Relaxed structures from a DFT study of (3-aminopropyl)triethoxysilane adsorbed on dried amorphous SiO2, with strained, exposed Si and 1.4 free OH per nm²

They can include metastable forms and reference structures, such as a clean host or a free molecule. Learned potentials proposed many of the starting structures, and made any amorphous part.

A slab (C9H31NO61Si30), relaxed in r2SCAN+rVV10 with the first 34 atoms held:
132
Lattice="12.0481 0 0 -0.1842 12.0409 0 0 0 34" pbc="T T F"
H 6.495 8.504 5
H 1.397 2.37 5.221
H 5.891 4.253 5.189
H 11.44 11.547 5.236
O 0.269 11.591 5.618
O 0.771 2.226 5.933
O 8.161 3.645 6.092
H 10.633 4.226 6.212
Si 6.606 3.958 6.436
Si 6.571 8.685 6.449
Si 0.771 0.764 6.654
O 7.192 10.182 6.744
H 2.94 4.14 6.884
Si 9.444 3.98 7.027
O 5.941 2.668 7.147
O 7.549 7.546 7.092
O 5.076 8.57 7.086
O 2.237 0.405 7.21
O 6.488 5.182 7.481
O 9.145 0.083 7.704
O 11.695 0.874 7.784
O 9.067 5.368 7.81
O 3.884 10.753 7.875
O 9.703 2.679 7.951
Si 7.654 6.183 7.968
Si 7.948 10.878 8
Si 3.326 0.06 8.346
Si 10.2 1.178 8.301
Si 4.285 9.267 8.312
O 8.806 9.659 8.647
O 2.967 8.441 8.835
O 6.863 11.426 9.101
O 5.329 9.28 9.562
O 2.308 11.819 9.685
Si 3.003 4.276 8.366
O 3.077 5.87 8.536
Si 5.364 2.491 8.631
O 4.487 1.139 8.658
O 4.367 3.689 9.021
O 1.779 3.606 9.222
O 6.691 2.592 9.542
O 7.371 6.422 9.54
Si 2.873 7.036 9.606
O 10.401 1.046 9.882
Si 9.164 9.517 10.244
O 1.423 6.782 10.292
O 10.64 10.074 10.557
O 9.194 3.188 10.737
O 4.113 7.117 10.663
Si 7.115 11.611 10.692
Si 7.708 2.534 10.775
Si 1.369 3.275 10.769
O 9.03 7.993 10.766
O 11.82 3.079 10.866
O 8.069 0.962 10.989
Si 10.478 2.192 11.027
Si 7.738 7.035 10.985
Si 5.055 8.423 10.952
O 8.069 10.377 11.083
Si 2.043 0.263 11.168
O 2.11 1.904 11.269
O 6.473 7.912 11.52
O 0.338 11.851 11.47
O 1.767 4.585 11.693
O 5.851 11.782 11.697
Si 1.197 6.126 11.76
Si 11.352 10.665 11.895
O 6.937 3.132 12.041
O 4.305 9.357 12.024
O 8.046 5.912 12.1
O 11.727 6.084 12.334
O 2.85 11.619 12.263
O 10.442 1.435 12.434
O 0.281 9.46 12.421
O 1.953 7.219 12.727
Si 3.62 10.41 13.037
O 10.202 11.122 12.956
Si 6.302 0.027 13.318
Si 9.441 0.468 13.402
Si 1.199 8.531 13.377
O 7.717 11.683 13.546
Si 7.344 2.76 13.57
H 3.086 3.008 13.592
Si 8.176 5.749 13.719
H 0.393 1.057 13.916
O 6.158 1.591 13.874
O 8.685 1.964 13.874
Si 11.342 6.335 13.918
O 2.459 9.524 13.859
O 4.855 11.136 13.904
O 9.721 6.203 14.078
O 7.627 4.265 14.201
H 4.822 4.673 14.242
H 3.24 5.442 14.187
H 7.235 7.683 14.309
O 0.045 7.783 14.324
H 1.946 0.434 14.38
O 7.173 6.748 14.516
H 0.123 10.699 14.489
C 3.187 3.335 14.63
C 3.836 4.693 14.71
C 0.956 0.678 14.779
H 0.701 4.72 14.842
O 11.894 5.181 14.891
N 10.09 0.492 15.181
H 3.78 2.583 15.162
O 1.86 3.4 15.213
H 10.518 1.418 15.327
C 0.139 11.422 15.298
H 9.222 0.565 15.71
H 3.961 5.009 15.747
H 10.276 10.559 15.793
Si 1.196 2.083 15.945
C 10.774 11.526 15.863
H 0.766 10.991 16.083
H 9.722 4.172 16.233
O 11.745 2.506 16.44
H 10.808 11.827 16.912
O 2.155 1.602 17.174
C 9.925 3.828 17.247
H -0.06 4.413 17.213
H 9.315 2.944 17.449
C 11.393 3.516 17.397
H 3.934 2.434 17.764
H 2.543 3.51 17.913
H 9.627 4.611 17.947
C 2.877 2.474 18.045
H 11.62 3.136 18.4
C 2.692 2.031 19.477
H 3.026 1 19.602
H 1.641 2.087 19.766
H 3.27 2.668 20.15

A slab (C9H31NO61Si30), relaxed in r2SCAN+rVV10 with the first 34 atoms held:
132
Lattice="12.0481 0 0 -0.1842 12.0409 0 0 0 34" pbc="T T F"
H 6.495 8.504 5
H 1.397 2.37 5.221
H 5.891 4.253 5.189
H 11.44 11.547 5.236
O 0.269 11.591 5.618
O 0.771 2.226 5.933
O 8.161 3.645 6.092
H 10.633 4.226 6.212
Si 6.606 3.958 6.436
Si 6.571 8.685 6.449
Si 0.771 0.764 6.654
O 7.192 10.182 6.744
H 2.94 4.14 6.884
Si 9.444 3.98 7.027
O 5.941 2.668 7.147
O 7.549 7.546 7.092
O 5.076 8.57 7.086
O 2.237 0.405 7.21
O 6.488 5.182 7.481
O 9.145 0.083 7.704
O 11.695 0.874 7.784
O 9.067 5.368 7.81
O 3.884 10.753 7.875
O 9.703 2.679 7.951
Si 7.654 6.183 7.968
Si 7.948 10.878 8
Si 3.326 0.06 8.346
Si 10.2 1.178 8.301
Si 4.285 9.267 8.312
O 8.806 9.659 8.647
O 2.967 8.441 8.835
O 6.863 11.426 9.101
O 5.329 9.28 9.562
O 2.308 11.819 9.685
Si 3.004 4.275 8.365
O 3.069 5.87 8.541
Si 5.361 2.49 8.628
O 4.484 1.139 8.656
O 4.37 3.693 9.019
O 1.78 3.603 9.215
O 6.693 2.577 9.529
O 7.359 6.429 9.536
Si 2.866 7.038 9.608
O 10.399 1.052 9.883
Si 9.164 9.518 10.247
O 1.415 6.8 10.296
O 10.644 10.054 10.576
O 9.181 3.198 10.718
O 4.106 7.119 10.665
Si 7.111 11.611 10.693
Si 7.702 2.534 10.768
O 11.812 3.102 10.844
Si 1.365 3.279 10.763
O 9.021 7.993 10.767
Si 5.051 8.422 10.95
O 8.065 0.963 10.998
Si 10.473 2.213 11.015
Si 7.737 7.029 10.98
O 8.06 10.372 11.081
Si 2.031 0.262 11.168
O 2.09 1.902 11.26
O 6.458 7.882 11.541
O 0.331 11.839 11.476
O 1.766 4.595 11.68
O 5.839 11.78 11.689
Si 1.188 6.131 11.758
Si 11.327 10.677 11.921
O 6.913 3.144 12.017
O 4.311 9.358 12.024
O 8.061 5.891 12.077
O 11.71 6.061 12.321
O 2.833 11.616 12.266
O 10.429 1.485 12.433
O 0.215 9.483 12.535
O 1.917 7.228 12.742
O 10.151 11.164 12.923
Si 3.609 10.409 13.031
Si 6.282 0.035 13.312
Si 9.41 0.522 13.385
Si 1.167 8.535 13.429
O 7.697 11.713 13.546
Si 7.29 2.772 13.553
Si 8.185 5.72 13.694
O 6.117 1.6 13.852
O 8.646 2.005 13.857
Si 11.351 6.267 13.911
H 6.687 7.343 13.878
O 2.467 9.505 13.851
O 4.844 11.131 13.901
O 9.752 6.017 14.102
O 7.547 4.28 14.189
O 7.33 6.892 14.434
O 0.035 7.702 14.356
H 11.826 1.641 14.643
H 9.214 8.933 14.606
H -0.11 11.942 14.739
O -0.038 5.109 14.856
H 0.897 5.216 15.047
N 10.15 0.453 15.098
C 11.611 0.739 15.216
H 9.847 11.533 15.461
H 9.626 1.109 15.672
C 9.41 8.963 15.679
O 10.45 9.933 15.873
H 9.765 7.977 15.982
H 7.789 10.32 16.094
H 3.123 11.363 16.099
H 7.393 8.611 16.299
O 0.973 9.789 16.281
H 2.793 8.888 16.365
C 8.171 9.36 16.449
H 1.096 0.976 16.642
C 0.006 0.903 16.666
H 11.694 1.867 17.039
C 2.221 9.606 16.956
Si 11.597 10.075 17.025
H 11.829 7.362 17.143
C 2.986 10.905 17.079
H 8.387 9.436 17.518
H 3.975 10.719 17.505
C 11.452 11.826 17.644
H 2.466 11.611 17.73
H 2.046 9.166 17.946
H 10.406 11.96 17.948
H 9.52 7.092 18.094
C 11.605 7.642 18.18
O 11.372 9.055 18.277
H -0.019 11.933 18.568
H 10.598 5.807 18.651
C 10.406 6.881 18.695
H 0.442 7.408 18.781
H 10.195 7.157 19.729

A slab (C9H31NO61Si30), relaxed in r2SCAN+rVV10 with the first 34 atoms held:
132
Lattice="12.0481 0 0 -0.1842 12.0409 0 0 0 34" pbc="T T F"
H 6.495 8.504 5
H 1.397 2.37 5.221
H 5.891 4.253 5.189
H 11.44 11.547 5.236
O 0.269 11.591 5.618
O 0.771 2.226 5.933
O 8.161 3.645 6.092
H 10.633 4.226 6.212
Si 6.606 3.958 6.436
Si 6.571 8.685 6.449
Si 0.771 0.764 6.654
O 7.192 10.182 6.744
H 2.94 4.14 6.884
Si 9.444 3.98 7.027
O 5.941 2.668 7.147
O 7.549 7.546 7.092
O 5.076 8.57 7.086
O 2.237 0.405 7.21
O 6.488 5.182 7.481
O 9.145 0.083 7.704
O 11.695 0.874 7.784
O 9.067 5.368 7.81
O 3.884 10.753 7.875
O 9.703 2.679 7.951
Si 7.654 6.183 7.968
Si 7.948 10.878 8
Si 3.326 0.06 8.346
Si 10.2 1.178 8.301
Si 4.285 9.267 8.312
O 8.806 9.659 8.647
O 2.967 8.441 8.835
O 6.863 11.426 9.101
O 5.329 9.28 9.562
O 2.308 11.819 9.685
Si 2.935 4.267 8.353
O 3.001 5.864 8.5
O 4.485 1.145 8.651
Si 5.339 2.518 8.651
O 4.299 3.694 9.001
O 1.7 3.596 9.203
O 7.374 6.427 9.539
Si 2.866 7.028 9.579
O 6.528 2.687 9.742
O 10.377 1.042 9.877
O 1.417 6.817 10.276
Si 9.168 9.525 10.252
O 4.142 7.068 10.594
O 9.087 3.205 10.664
O 9.048 7.995 10.748
O 10.598 10.129 10.699
Si 7.072 11.581 10.682
Si 1.3 3.268 10.757
Si 7.619 2.535 10.925
O 11.748 3.062 10.906
Si 5.057 8.384 10.928
O 7.981 0.949 10.964
Si 10.365 2.225 10.977
Si 7.764 7.03 10.984
O 8.043 10.356 11.056
Si 2.048 0.266 11.177
O 2.08 1.913 11.251
O 6.471 7.874 11.525
O 0.34 11.876 11.528
O 5.781 11.675 11.65
O 1.688 4.598 11.651
Si 1.193 6.161 11.739
H 4.23 4.67 11.908
O 4.238 9.279 11.982
Si 11.381 10.694 12.011
O 8.127 5.908 12.077
O 11.73 6.19 12.318
O 2.857 11.595 12.258
O 10.15 1.459 12.365
O 7.117 2.97 12.378
O 0.285 9.481 12.518
O 1.983 7.239 12.698
C 4.497 4.916 12.935
H 5.581 4.862 13.011
Si 3.623 10.363 13.011
H 4.182 5.941 13.139
O 10.316 11.21 13.174
Si 9.329 0.355 13.283
O 7.738 11.482 13.326
Si 6.125 11.906 13.267
Si 1.254 8.535 13.411
H 4.094 2.916 13.624
Si 8.448 5.589 13.649
O 6.297 1.331 13.905
Si 7.595 2.557 13.946
C 3.855 3.949 13.897
H 2.767 4.061 13.912
Si 11.408 6.419 13.918
O 2.495 9.512 13.894
O 4.884 10.982 13.882
O 8.581 4.025 14.002
O 9.802 6.426 14.055
H 2.537 1.391 14.346
H 6.803 6.967 14.327
O 8.825 1.496 14.37
O 0.175 7.772 14.406
O 7.227 6.145 14.585
H 0.933 0.749 14.728
H 11.475 4.408 14.834
O -0.023 5.197 14.801
C 1.897 1.039 15.156
O 4.382 4.197 15.215
H 2.525 6.24 15.249
H 6.077 3.78 15.357
H 2.359 0.154 15.597
N 6.868 3.136 15.572
H 1.232 3.006 15.767
H 7.587 3.709 16.009
H 5.442 1.707 16.084
C 1.703 2.117 16.2
C 2.53 6.367 16.336
H 3.581 8.239 16.316
H 4.641 6.828 16.414
C 6.336 2.127 16.538
H 7.074 1.328 16.623
H 1.577 6.817 16.615
Si 3.672 3.931 16.678
O 2.959 2.473 16.79
C 3.69 7.245 16.756
H 1.056 1.761 17.007
O 2.563 5.082 16.962
H 5.688 4.866 17.587
H 3.724 7.35 17.842
C 6.023 2.737 17.895
C 5.108 3.974 17.857
H 6.956 2.982 18.416
H 5.542 1.95 18.48
H 4.73 4.176 18.863

A slab (C9H31NO61Si30), relaxed in r2SCAN+rVV10 with the first 34 atoms held:
132
Lattice="12.0481 0 0 -0.1842 12.0409 0 0 0 34" pbc="T T F"
H 6.495 8.504 5
H 1.397 2.37 5.221
H 5.891 4.253 5.189
H 11.44 11.547 5.236
O 0.269 11.591 5.618
O 0.771 2.226 5.933
O 8.161 3.645 6.092
H 10.633 4.226 6.212
Si 6.606 3.958 6.436
Si 6.571 8.685 6.449
Si 0.771 0.764 6.654
O 7.192 10.182 6.744
H 2.94 4.14 6.884
Si 9.444 3.98 7.027
O 5.941 2.668 7.147
O 7.549 7.546 7.092
O 5.076 8.57 7.086
O 2.237 0.405 7.21
O 6.488 5.182 7.481
O 9.145 0.083 7.704
O 11.695 0.874 7.784
O 9.067 5.368 7.81
O 3.884 10.753 7.875
O 9.703 2.679 7.951
Si 7.654 6.183 7.968
Si 7.948 10.878 8
Si 3.326 0.06 8.346
Si 10.2 1.178 8.301
Si 4.285 9.267 8.312
O 8.806 9.659 8.647
O 2.967 8.441 8.835
O 6.863 11.426 9.101
O 5.329 9.28 9.562
O 2.308 11.819 9.685
Si 2.929 4.262 8.365
O 3.008 5.86 8.515
Si 5.343 2.517 8.645
O 4.493 1.14 8.656
O 4.295 3.681 9.006
O 1.693 3.6 9.228
O 7.367 6.458 9.53
Si 2.88 7.028 9.593
O 6.59 2.712 9.662
O 10.351 1.029 9.892
Si 9.224 9.544 10.221
O 1.447 6.804 10.317
O 10.723 10.052 10.512
O 4.159 7.074 10.607
O 9.058 8.03 10.747
Si 7.12 11.602 10.678
Si 1.314 3.246 10.787
O 9.134 3.18 10.781
Si 7.618 2.579 10.9
Si 5.054 8.404 10.934
O 7.947 0.997 10.998
O 11.771 2.985 10.982
Si 7.766 7.08 10.958
Si 10.381 2.145 11.068
O 8.176 10.448 11.059
Si 2.066 0.263 11.177
O 2.115 1.901 11.257
O 6.487 7.933 11.527
O 0.356 11.861 11.492
O 5.825 11.612 11.643
O 1.711 4.567 11.691
Si 1.218 6.128 11.771
Si 11.441 10.606 11.861
O 8.133 5.961 12.047
O 4.233 9.284 11.997
O 6.981 3.126 12.258
O 11.732 6.16 12.311
O 2.862 11.599 12.268
O 0.382 9.418 12.367
O 10.207 1.374 12.477
O 2.001 7.184 12.758
O 10.295 11.005 12.947
Si 3.623 10.371 13.026
Si 6.103 11.964 13.242
Si 9.467 0.225 13.431
Si 1.267 8.517 13.382
O 7.724 11.592 13.432
Si 8.277 5.82 13.661
O 6.12 1.444 13.755
Si 7.248 2.777 13.86
Si 11.405 6.414 13.902
H 6.85 7.523 13.864
O 2.483 9.515 13.896
O 4.888 11.014 13.881
O 7.906 4.328 14.146
O 9.804 6.272 14.092
O 8.601 1.811 14.213
O 0.1 7.829 14.348
O 7.256 6.844 14.41
H 11.941 4.379 14.613
O 0.116 5.292 14.811
H 9.765 9.548 14.967
O 9.891 0.232 15.096
H 5.329 4.652 15.214
H 11.531 11.334 15.182
O 7.07 2.638 15.672
H 11.164 2.701 15.817
C 10.609 11.361 15.766
Si 8.463 1.459 15.861
H 9.943 3.99 15.889
C 10.037 9.972 15.932
H 4.539 3.312 16.082
H 7.408 11.24 16.075
C 5.252 4.132 16.172
H 10.798 9.326 16.373
C 10.434 3.202 16.468
C 6.599 3.619 16.616
H 9.164 9.967 16.583
C 7.52 0.092 16.7
H 6.466 0.378 16.714
H 7.335 4.425 16.677
H 10.827 11.831 16.727
O 9.46 2.235 16.879
H 4.87 4.852 16.897
H 11.857 4.505 17.391
H 6.529 3.103 17.575
C 11.11 3.77 17.692
C 7.784 11.799 18.132
H 8.862 11.619 18.175
H 11.598 2.978 18.262
H 10.377 4.259 18.335
H 7.307 10.859 18.435
H 8.156 1.751 18.921
C 7.633 0.824 19.168
N 6.195 1.107 19.185
H 5.678 0.262 19.405
H 5.977 1.774 19.916
H 8.02 0.486 20.141

The free adsorbate (C9H23NO3Si), relaxed in r2SCAN+rVV10:
37
C9H23NO3Si
N -2.822 -2.102 -0.709
C -1.624 -2.742 -0.16
C -0.497 -2.778 -1.186
C -0.124 -1.397 -1.746
Si 0.299 -0.094 -0.505
O -1.078 0.442 0.197
C -1.296 1.72 0.79
C -2.783 1.953 0.916
O 1.339 -0.773 0.562
C 1.789 -0.096 1.733
C 1 -0.545 2.945
O 0.978 1.252 -1.152
C 2.296 1.291 -1.692
C 2.792 2.718 -1.689
H -2.702 -1.095 -0.671
H -3.619 -2.307 -0.119
H -1.26 -2.251 0.757
H -1.882 -3.769 0.111
H 0.382 -3.227 -0.715
H -0.798 -3.429 -2.012
H -0.945 -1.011 -2.36
H 0.729 -1.499 -2.426
H -0.822 1.746 1.779
H -0.828 2.494 0.175
H -3.242 1.174 1.526
H -3.255 1.944 -0.067
H -2.979 2.92 1.384
H 1.709 0.991 1.601
H 2.85 -0.331 1.858
H 1.101 -1.622 3.082
H -0.059 -0.316 2.821
H 1.362 -0.045 3.846
H 2.962 0.651 -1.1
H 2.278 0.895 -2.714
H 2.127 3.353 -2.276
H 3.794 2.775 -2.118
H 2.828 3.108 -0.671
